Relaxed surfaces of Ir3TeGe2 (P21/c)

Miller indices refer to the conventional cell with roughly a = 11.1 Å, b = 6.4 Å, c = 5.7 Å, beta = 83.6°. A slab's termination, or an adsorbate's site, needn't be the most stable one. Unless it was free, the lattice is the bulk crystal's, which may come from another functional.

A (100) slab (8 Ge, 12 Ir and 4 Te atoms), relaxed in LDA:
24
Lattice="5.6708 0 0 0 6.4005 0 0 0 23.2541" pbc="T T F"
Te 1.124 3.582 7.022
Te 3.96 6.018 7.022
Ir 0.055 1.352 7.714
Ir 2.89 1.848 7.714
Ir 2.804 4.549 9.011
Ir 5.64 5.052 9.011
Ge 1.726 0.385 9.19
Ge 4.561 2.815 9.19
Ge 1.106 3.649 10.735
Ge 3.941 5.952 10.735
Ir 0.013 1.321 10.838
Ir 2.848 1.879 10.838
Ir 2.823 4.521 12.417
Ir 5.658 5.079 12.417
Ge 1.73 0.448 12.519
Ge 4.565 2.752 12.519
Ge 1.11 3.585 14.064
Ge 3.945 6.015 14.064
Ir 0.031 1.348 14.243
Ir 2.867 1.852 14.243
Ir 2.781 4.553 15.541
Ir 5.616 5.048 15.541
Te 1.711 0.382 16.232
Te 4.547 2.818 16.232
